Relaxed surfaces of NaLi2CrO4 (I-42m)

Miller indices refer to the conventional cell with roughly a = 5.0 Å, c = 7.8 Å. A slab's termination, or an adsorbate's site, needn't be the most stable one. Unless it was free, the lattice is the bulk crystal's, which may come from another functional.

A (101) slab (4 Cr, 8 Li, 4 Na and 16 O atoms), relaxed in r2SCAN with the first 10 atoms held:
32
Lattice="4.935 0 0 0 8.8649 0 0 0 23.0192" pbc="T T F"
Li 2.468 1.841 10.485
Li 0 6.273 10.485
O 0.976 0.593 10.824
O 3.444 5.025 10.824
Na 0 3.37 11.51
Na 2.468 7.803 11.51
O 3.444 1.715 12.195
O 0.976 6.148 12.195
Li 0 0.467 12.535
Li 2.468 4.9 12.535
Na 2.323 2.244 7.757
O 3.338 4.404 8.078
O 1.166 0.295 8.16
Li 2.358 7.702 8.54
Li 4.73 3.426 8.831
O 3.958 1.759 9.199
O 1.508 6.202 9.28
Cr 0.038 0.39 9.413
Cr 2.446 4.819 9.433
O 3.943 7.923 9.624
O 1.446 3.422 9.693
O 3.913 7.752 13.326
O 1.477 3.253 13.394
Cr 2.507 1.921 13.606
Cr 4.914 6.354 13.587
O 3.975 4.972 13.74
O 1.49 0.554 13.823
Li 2.261 7.749 14.186
Li 4.826 3.473 14.48
O 3.634 2.016 14.86
O 0.87 6.771 14.941
Na 4.789 0.065 15.263

A (101) slab (4 Cr, 8 Li, 4 Na and 16 O atoms), relaxed in r2SCAN with the first 19 atoms held:
32
Lattice="4.935 0 0 0 8.8649 0 0 0 23.0192" pbc="T T F"
Na 2.323 2.244 6.507
O 3.338 4.404 6.828
O 1.166 0.295 6.91
Li 2.358 7.702 7.29
Li 4.73 3.426 7.581
O 3.958 1.759 7.949
O 1.508 6.202 8.03
Cr 0.038 0.39 8.163
Cr 2.446 4.819 8.183
O 1.446 3.422 8.443
O 3.943 7.923 8.374
Li 2.468 1.841 9.235
Li 0 6.273 9.235
O 0.976 0.593 9.574
O 3.444 5.025 9.574
Na 0 3.37 10.26
Na 2.468 7.803 10.26
O 3.444 1.715 10.945
O 0.976 6.148 10.945
Li 4.911 0.434 11.219
Li 2.427 4.822 11.32
O 1.458 3.226 12.147
O 3.899 7.736 12.063
Cr 2.49 1.891 12.35
Cr 4.896 6.338 12.326
O 1.476 0.521 12.533
O 3.965 4.948 12.477
Li 2.241 7.711 12.914
Li 4.803 3.447 13.224
O 3.604 1.993 13.612
O 0.844 6.754 13.686
Na 4.776 0.051 13.985

A (101) slab with H2O added as an adsorbate (4 Cr, 2 H, 8 Li, 4 Na and 17 O atoms), relaxed in r2SCAN with the first 19 atoms held:
35
Lattice="4.935 0 0 0 8.8649 0 0 0 23.0192" pbc="T T F"
Na 2.323 2.244 6.507
O 3.338 4.404 6.828
O 1.166 0.295 6.91
Li 2.358 7.702 7.29
Li 4.73 3.426 7.581
O 3.958 1.759 7.949
O 1.508 6.202 8.03
Cr 0.038 0.39 8.163
Cr 2.446 4.819 8.183
O 1.446 3.422 8.443
O 3.943 7.923 8.374
Li 2.468 1.841 9.235
Li 0 6.273 9.235
O 0.976 0.593 9.574
O 3.444 5.025 9.574
Na 0 3.37 10.26
Na 2.468 7.803 10.26
O 3.444 1.715 10.945
O 0.976 6.148 10.945
Li 4.927 0.464 11.234
Li 2.436 4.839 11.328
O 3.927 7.773 12.019
O 1.46 3.255 12.121
Cr 2.49 1.915 12.349
Cr 4.907 6.391 12.304
O 3.961 5.011 12.502
O 1.476 0.553 12.575
Li 2.337 7.802 13.108
Li 4.816 3.486 13.186
O 3.606 2.071 13.598
O 0.819 6.759 13.731
Na 4.729 0.126 14.068
H 4.006 6.708 14.757
H 2.455 6.741 14.927
O 3.253 7.294 14.959

A (101) slab with H2O added as an adsorbate (4 Cr, 2 H, 8 Li, 4 Na and 17 O atoms), relaxed in r2SCAN with the first 19 atoms held:
35
Lattice="4.935 0 0 0 8.8649 0 0 0 23.0192" pbc="T T F"
Na 2.323 2.244 6.507
O 3.338 4.404 6.828
O 1.166 0.295 6.91
Li 2.358 7.702 7.29
Li 4.73 3.426 7.581
O 3.958 1.759 7.949
O 1.508 6.202 8.03
Cr 0.038 0.39 8.163
Cr 2.446 4.819 8.183
O 1.446 3.422 8.443
O 3.943 7.923 8.374
Li 2.468 1.841 9.235
Li 0 6.273 9.235
O 0.976 0.593 9.574
O 3.444 5.025 9.574
Na 0 3.37 10.26
Na 2.468 7.803 10.26
O 3.444 1.715 10.945
O 0.976 6.148 10.945
Li 4.921 0.465 11.226
Li 2.43 4.822 11.301
O 1.45 3.235 12.064
O 3.91 7.755 12.086
Cr 2.479 1.921 12.335
Cr 4.896 6.356 12.322
O 1.469 0.542 12.546
O 3.963 4.978 12.492
Li 2.245 7.756 12.932
Li 4.879 3.511 13.387
O 3.556 2.064 13.623
O 0.882 6.739 13.694
Na 4.775 0.134 14.015
H 1.98 3.907 14.623
H 1.098 5.168 14.584
O 1.095 4.222 14.846

A (101) slab with NH3 added as an adsorbate (4 Cr, 3 H, 8 Li, 1 N, 4 Na and 16 O atoms), relaxed in r2SCAN with the first 19 atoms held:
36
Lattice="4.935 0 0 0 8.8649 0 0 0 23.0192" pbc="T T F"
Na 2.323 2.244 6.507
O 3.338 4.404 6.828
O 1.166 0.295 6.91
Li 2.358 7.702 7.29
Li 4.73 3.426 7.581
O 3.958 1.759 7.949
O 1.508 6.202 8.03
Cr 0.038 0.39 8.163
Cr 2.446 4.819 8.183
O 1.446 3.422 8.443
O 3.943 7.923 8.374
Li 2.468 1.841 9.235
Li 0 6.273 9.235
O 0.976 0.593 9.574
O 3.444 5.025 9.574
Na 0 3.37 10.26
Na 2.468 7.803 10.26
O 3.444 1.715 10.945
O 0.976 6.148 10.945
Li 4.922 0.452 11.228
Li 2.438 4.85 11.331
O 1.462 3.263 12.122
O 3.919 7.766 12.059
Cr 2.489 1.923 12.347
Cr 4.916 6.38 12.316
O 3.967 5.003 12.505
O 1.47 0.566 12.57
Li 2.33 7.833 13.113
Li 4.814 3.481 13.183
O 3.6 2.072 13.604
O 0.875 6.751 13.698
Na 4.713 0.101 14.015
H 2.434 6.733 15.004
H 4.068 6.672 15.086
N 3.264 7.279 15.242
H 3.209 7.466 16.236

A (101) slab with NH3 added as an adsorbate (4 Cr, 3 H, 8 Li, 1 N, 4 Na and 16 O atoms), relaxed in r2SCAN with the first 19 atoms held:
36
Lattice="4.935 0 0 0 8.8649 0 0 0 23.0192" pbc="T T F"
Na 2.323 2.244 6.507
O 3.338 4.404 6.828
O 1.166 0.295 6.91
Li 2.358 7.702 7.29
Li 4.73 3.426 7.581
O 3.958 1.759 7.949
O 1.508 6.202 8.03
Cr 0.038 0.39 8.163
Cr 2.446 4.819 8.183
O 1.446 3.422 8.443
O 3.943 7.923 8.374
Li 2.468 1.841 9.235
Li 0 6.273 9.235
O 0.976 0.593 9.574
O 3.444 5.025 9.574
Na 0 3.37 10.26
Na 2.468 7.803 10.26
O 3.444 1.715 10.945
O 0.976 6.148 10.945
Li 4.911 0.447 11.209
Li 2.436 4.826 11.306
O 1.45 3.238 12.068
O 3.9 7.738 12.071
Cr 2.47 1.917 12.328
Cr 4.896 6.343 12.328
O 1.458 0.539 12.523
O 3.976 4.956 12.499
Li 2.234 7.747 12.907
Li 4.871 3.472 13.394
O 3.533 2.034 13.635
O 0.867 6.757 13.692
Na 4.759 0.11 13.962
H 2.092 3.594 14.75
H 1.245 4.998 14.713
N 1.189 4.01 14.97
H 1.069 3.966 15.973
